Relaxed structures: P6/mmm ThIr5(0001) on P63/mmc WSe2(0001)

3 cells of ThIr5(0001) on 7 of WSe2(0001), with [01-10] along [5-4-10]; the film is strained by −4.6% and −4.6% in the plane and +3.1% along its normal. The learned potential PET-MAD placed the film on the substrate, for up to three pairs of terminations. DFT then relaxed up to 6 Å on each side of the interface, with the rest of the substrate held and the rest of the film rigid, and the same atoms of each slab alone.

The interface (45 Ir, 56 Se, 9 Th and 28 W atoms), relaxed in r2SCAN+rVV10:
138
Lattice="-1.6497 8.5719 0 -6.5986 -5.7146 0 0 0 50.4" pbc="T T F"
Se -6.592 -1.912 6.723
Se -3.293 -1.912 6.723
Se -4.942 0.946 6.723
Se -1.643 0.946 6.723
Se -6.592 3.803 6.723
Se -3.293 3.803 6.723
Se -1.643 6.66 6.723
W -6.595 -3.817 8.387
W -4.945 -0.959 8.387
W -1.646 -0.959 8.387
W -6.595 1.898 8.387
W -3.296 1.898 8.387
W -4.945 4.755 8.387
W -1.646 4.755 8.387
Se -6.595 -1.912 10.047
Se -3.296 -1.912 10.047
Se -4.945 0.945 10.047
Se -1.646 0.945 10.047
Se -6.595 3.803 10.047
Se -3.296 3.803 10.047
Se -1.646 6.66 10.047
Se -6.599 -3.81 13.363
Se -4.949 -0.952 13.363
Se -1.65 -0.952 13.363
Se -6.599 1.905 13.363
Se -3.299 1.905 13.363
Se -4.949 4.762 13.363
Se -1.65 4.762 13.363
W -6.599 -1.905 15.03
W -3.299 -1.905 15.03
W -4.949 0.952 15.03
W -1.65 0.952 15.03
W -6.599 3.81 15.03
W -3.299 3.81 15.03
W -1.65 6.667 15.03
Se -6.599 -3.81 16.696
Se -4.949 -0.952 16.696
Se -1.65 -0.952 16.696
Se -6.599 1.905 16.696
Se -3.299 1.905 16.696
Se -4.949 4.762 16.696
Se -1.65 4.762 16.696
Se -6.599 -1.905 19.905
Se -3.299 -1.905 19.905
Se -4.949 0.952 19.905
Se -1.65 0.952 19.905
Se -6.599 3.81 19.905
Se -3.299 3.81 19.905
Se -1.65 6.667 19.905
W -6.599 -3.81 21.571
W -4.949 -0.952 21.571
W -1.65 -0.952 21.571
W -6.599 1.905 21.571
W -3.299 1.905 21.571
W -4.949 4.762 21.571
W -1.65 4.762 21.571
Se -6.599 -1.905 23.237
Se -3.299 -1.905 23.237
Se -4.949 0.952 23.237
Se -1.65 0.952 23.237
Se -6.599 3.81 23.237
Se -3.299 3.81 23.237
Se -1.65 6.667 23.237
Se -6.59 -3.799 26.477
Se -1.638 -0.957 26.48
Se -4.959 -0.934 26.467
Se -6.615 1.926 26.481
Se -3.289 1.913 26.465
Se -4.929 4.784 26.467
Se -1.621 4.792 26.499
W -3.311 -1.876 28.132
W -1.642 0.945 28.132
W -4.955 0.973 28.128
W -6.58 3.835 28.135
W -3.275 3.819 28.128
W -6.58 -1.905 28.155
W -1.651 6.692 28.181
Se -6.585 -3.85 29.841
Se -4.972 -0.913 29.835
Se -1.711 -0.93 29.842
Se -3.289 1.906 29.779
Se -6.559 1.975 29.807
Se -1.624 4.734 29.828
Se -4.891 4.793 29.797
Ir -3.363 2.108 32.215
Ir -2.539 -1.219 32.285
Ir -5.531 -0.073 32.327
Ir -0.352 0.989 32.258
Ir -6.031 2.585 32.282
Ir -1.403 4.035 32.278
Ir -4.309 4.62 32.272
Ir -5.022 -2.656 32.401
Ir -1.569 6.782 32.439
Ir -1.617 2.346 34.231
Ir -3.316 -2.484 34.42
Ir -6.322 -1.476 34.415
Ir -1.075 -0.358 34.358
Ir -4.469 3.081 34.387
Ir -6.441 1.196 34.454
Th -5.487 -4.364 34.809
Th -3.794 0.289 34.775
Th -2.341 5.189 34.826
Ir -7.982 1.853 36.53
Ir -4.713 -1.958 36.583
Ir -3.036 2.778 36.564
Ir -7.165 -2.559 36.745
Ir -4.792 4.612 36.744
Ir -2.2 -1.594 36.767
Ir -6.471 -0.143 36.78
Ir -1.447 0.821 36.798
Ir -5.473 2.173 36.778
Th -5.536 -4.413 38.731
Th -3.886 0.349 38.731
Th -2.236 5.111 38.731
Ir -3.338 -2.505 39.017
Ir -6.089 -1.549 39.016
Ir -1.14 -0.597 39.016
Ir -6.638 1.304 39.017
Ir -1.689 2.257 39.017
Ir -4.439 3.213 39.016
Ir -6.832 -2.909 41.185
Ir -4.536 -1.523 41.185
Ir -6.883 -0.225 41.185
Ir -1.934 0.728 41.185
Ir -5.183 1.853 41.185
Ir -7.836 2.287 41.185
Ir -2.887 3.239 41.185
Ir -5.234 4.537 41.185
Ir -3.533 6.615 41.185
Ir -3.332 -2.505 43.373
Ir -6.087 -1.55 43.375
Ir -1.138 -0.597 43.375
Ir -6.631 1.305 43.373
Ir -1.682 2.258 43.373
Ir -4.437 3.212 43.375
Th -5.531 -4.412 43.689
Th -3.881 0.35 43.689
Th -2.231 5.112 43.689

The strained slab of P6/mmm ThIr5(0001) alone (45 Ir and 9 Th atoms), relaxed in r2SCAN+rVV10:
54
Lattice="-1.6497 8.5719 0 -6.5986 -5.7146 0 0 0 25.6" pbc="T T F"
Ir -4.941 -2.621 7.106
Ir -2.659 -1.198 7.11
Ir -5.854 -0.091 7.111
Ir -0.905 0.861 7.112
Ir -3.291 2.141 7.106
Ir -5.958 2.612 7.11
Ir -1.009 3.564 7.11
Ir -4.204 4.671 7.111
Ir -1.641 6.903 7.106
Ir -3.405 -2.567 9.237
Ir -6.119 -1.637 9.237
Ir -1.172 -0.686 9.237
Ir -6.705 1.244 9.237
Ir -1.757 2.195 9.238
Ir -4.472 3.126 9.237
Th -5.585 -4.476 9.507
Th -3.935 0.286 9.507
Th -2.284 5.047 9.507
Ir -7.15 -2.681 11.513
Ir -4.72 -1.981 11.494
Ir -2.201 -1.729 11.514
Ir -6.541 -0.224 11.503
Ir -1.592 0.728 11.503
Ir -8.019 1.829 11.494
Ir -5.5 2.081 11.514
Ir -3.07 2.781 11.494
Ir -4.891 4.538 11.503
Th -5.583 -4.482 13.525
Th -3.934 0.28 13.525
Th -2.284 5.042 13.525
Ir -3.386 -2.574 13.81
Ir -6.137 -1.618 13.809
Ir -1.188 -0.665 13.809
Ir -6.686 1.236 13.81
Ir -1.737 2.188 13.81
Ir -4.487 3.144 13.809
Ir -6.88 -2.978 15.979
Ir -4.584 -1.591 15.979
Ir -6.931 -0.293 15.979
Ir -1.982 0.659 15.979
Ir -5.231 1.784 15.979
Ir -7.884 2.218 15.979
Ir -2.935 3.171 15.979
Ir -5.281 4.469 15.979
Ir -3.581 6.546 15.979
Ir -3.38 -2.573 18.166
Ir -6.135 -1.618 18.168
Ir -1.186 -0.666 18.168
Ir -6.679 1.237 18.166
Ir -1.73 2.189 18.166
Ir -4.485 3.144 18.168
Th -5.579 -4.48 18.483
Th -3.929 0.282 18.483
Th -2.279 5.044 18.483

The interface (45 Ir, 56 Se, 9 Th and 28 W atoms), relaxed in r2SCAN+rVV10:
138
Lattice="-1.6497 8.5719 0 -6.5986 -5.7146 0 0 0 50.4" pbc="T T F"
Se -6.592 -1.912 6.787
Se -3.293 -1.912 6.787
Se -4.942 0.946 6.787
Se -1.643 0.946 6.787
Se -6.592 3.803 6.787
Se -3.293 3.803 6.787
Se -1.643 6.66 6.787
W -6.595 -3.817 8.45
W -4.945 -0.959 8.45
W -1.646 -0.959 8.45
W -6.595 1.898 8.45
W -3.296 1.898 8.45
W -4.945 4.755 8.45
W -1.646 4.755 8.45
Se -6.595 -1.912 10.11
Se -3.296 -1.912 10.11
Se -4.945 0.945 10.11
Se -1.646 0.945 10.11
Se -6.595 3.803 10.11
Se -3.296 3.803 10.11
Se -1.646 6.66 10.11
Se -6.599 -3.81 13.426
Se -4.949 -0.952 13.426
Se -1.65 -0.952 13.426
Se -6.599 1.905 13.426
Se -3.299 1.905 13.426
Se -4.949 4.762 13.426
Se -1.65 4.762 13.426
W -6.599 -1.905 15.093
W -3.299 -1.905 15.093
W -4.949 0.952 15.093
W -1.65 0.952 15.093
W -6.599 3.81 15.093
W -3.299 3.81 15.093
W -1.65 6.667 15.093
Se -6.599 -3.81 16.759
Se -4.949 -0.952 16.759
Se -1.65 -0.952 16.759
Se -6.599 1.905 16.759
Se -3.299 1.905 16.759
Se -4.949 4.762 16.759
Se -1.65 4.762 16.759
Se -6.599 -1.905 19.968
Se -3.299 -1.905 19.968
Se -4.949 0.952 19.968
Se -1.65 0.952 19.968
Se -6.599 3.81 19.968
Se -3.299 3.81 19.968
Se -1.65 6.667 19.968
W -6.599 -3.81 21.634
W -4.949 -0.952 21.634
W -1.65 -0.952 21.634
W -6.599 1.905 21.634
W -3.299 1.905 21.634
W -4.949 4.762 21.634
W -1.65 4.762 21.634
Se -6.599 -1.905 23.301
Se -3.299 -1.905 23.301
Se -4.949 0.952 23.301
Se -1.65 0.952 23.301
Se -6.599 3.81 23.301
Se -3.299 3.81 23.301
Se -1.65 6.667 23.301
Se -1.635 -0.922 26.533
Se -4.939 4.776 26.532
Se -1.622 4.779 26.534
Se -6.58 -3.788 26.557
Se -4.929 -0.9 26.564
Se -6.554 1.911 26.565
Se -3.308 1.914 26.568
W -6.558 -1.878 28.212
W -3.291 -1.887 28.194
W -1.645 0.989 28.212
W -6.585 3.812 28.212
W -3.28 3.828 28.195
W -1.629 6.694 28.192
W -4.93 0.972 28.279
Se -6.579 -3.786 29.883
Se -1.635 -0.971 29.855
Se -6.655 1.933 29.949
Se -4.899 4.798 29.862
Se -1.663 4.809 29.86
Se -4.9 -0.997 29.957
Se -3.239 1.989 29.952
Ir -6.565 -3.766 32.312
Ir -2.755 2.576 32.349
Ir -4.614 -1.695 32.366
Ir -7.386 2.07 32.35
Ir -3.277 5.743 32.398
Ir -4.932 0.962 32.652
Th -7.26 -0.944 32.806
Th -2.091 -0.079 32.78
Th -5.412 3.946 32.805
Ir -6.491 -5.253 34.666
Ir -5.359 -2.985 34.677
Ir -2.958 -2.17 34.675
Ir -1.291 2.569 34.668
Ir -3.191 4.256 34.691
Ir -2.039 6.548 34.683
Ir -4.887 -0.505 34.794
Ir -6.231 1.665 34.804
Ir -3.673 1.75 34.784
Ir -6.584 -3.786 36.912
Ir -4.358 -1.967 36.937
Th -7.098 -0.893 36.936
Th -2.21 0.028 36.918
Ir -7.755 1.976 36.935
Ir -2.656 2.934 36.933
Th -5.461 3.808 36.939
Ir -3.267 5.739 36.908
Ir -4.921 0.989 36.982
Ir -6.593 -5.275 39.181
Ir -5.276 -3.065 39.186
Ir -2.899 -2.076 39.179
Ir -4.943 -0.513 39.181
Ir -6.198 1.734 39.179
Ir -3.626 1.697 39.186
Ir -1.25 2.686 39.179
Ir -3.294 4.249 39.181
Ir -1.976 6.459 39.186
Th -7.121 -0.937 41.207
Th -2.172 0.016 41.207
Th -5.471 3.825 41.207
Ir -6.575 -3.794 41.468
Ir -4.373 -1.886 41.469
Ir -4.926 0.968 41.468
Ir -7.672 1.924 41.469
Ir -2.723 2.876 41.469
Ir -3.276 5.731 41.468
Ir -5.825 -2.43 43.591
Ir -4.115 -0.356 43.595
Ir -6.474 0.932 43.593
Ir -1.525 1.884 43.593
Ir -4.175 2.332 43.591
Ir -7.415 3.453 43.595
Ir -2.466 4.406 43.595
Ir -4.824 5.694 43.593
Ir -2.526 7.095 43.591

The strained slab of P6/mmm ThIr5(0001) alone (45 Ir and 9 Th atoms), relaxed in r2SCAN+rVV10:
54
Lattice="-1.6497 8.5719 0 -6.5986 -5.7146 0 0 0 25.6" pbc="T T F"
Th -7.105 -0.914 7.047
Th -2.156 0.038 7.047
Th -5.456 3.848 7.047
Ir -6.556 -3.765 7.401
Ir -4.352 -1.863 7.401
Ir -4.906 0.997 7.401
Ir -7.651 1.947 7.401
Ir -2.702 2.899 7.401
Ir -3.256 5.759 7.401
Ir -5.134 -3.165 9.575
Ir -2.819 -1.876 9.575
Ir -5.097 -0.511 9.575
Ir -0.148 0.442 9.575
Ir -3.485 1.597 9.575
Ir -6.119 1.934 9.575
Ir -1.17 2.886 9.575
Ir -3.447 4.252 9.575
Ir -1.835 6.36 9.575
Ir -6.551 -3.764 11.788
Ir -4.354 -1.859 11.788
Ir -4.901 0.998 11.788
Ir -7.654 1.951 11.788
Ir -2.705 2.903 11.788
Ir -3.252 5.761 11.788
Th -7.101 -0.902 11.938
Th -2.152 0.051 11.938
Th -5.451 3.861 11.938
Ir -6.575 -5.255 14.059
Ir -5.258 -3.045 14.064
Ir -2.881 -2.055 14.058
Ir -4.925 -0.492 14.059
Ir -3.608 1.718 14.064
Ir -6.18 1.754 14.058
Ir -1.232 2.707 14.058
Ir -3.276 4.27 14.059
Ir -1.958 6.48 14.064
Th -7.103 -0.916 16.086
Th -2.154 0.036 16.086
Th -5.453 3.846 16.086
Ir -6.557 -3.773 16.346
Ir -4.355 -1.866 16.347
Ir -4.908 0.989 16.346
Ir -7.654 1.944 16.347
Ir -2.705 2.897 16.347
Ir -3.258 5.751 16.346
Ir -5.807 -2.409 18.469
Ir -4.097 -0.336 18.473
Ir -6.456 0.952 18.471
Ir -1.507 1.905 18.471
Ir -4.157 2.353 18.469
Ir -7.397 3.474 18.473
Ir -2.448 4.426 18.473
Ir -4.806 5.714 18.471
Ir -2.508 7.115 18.469
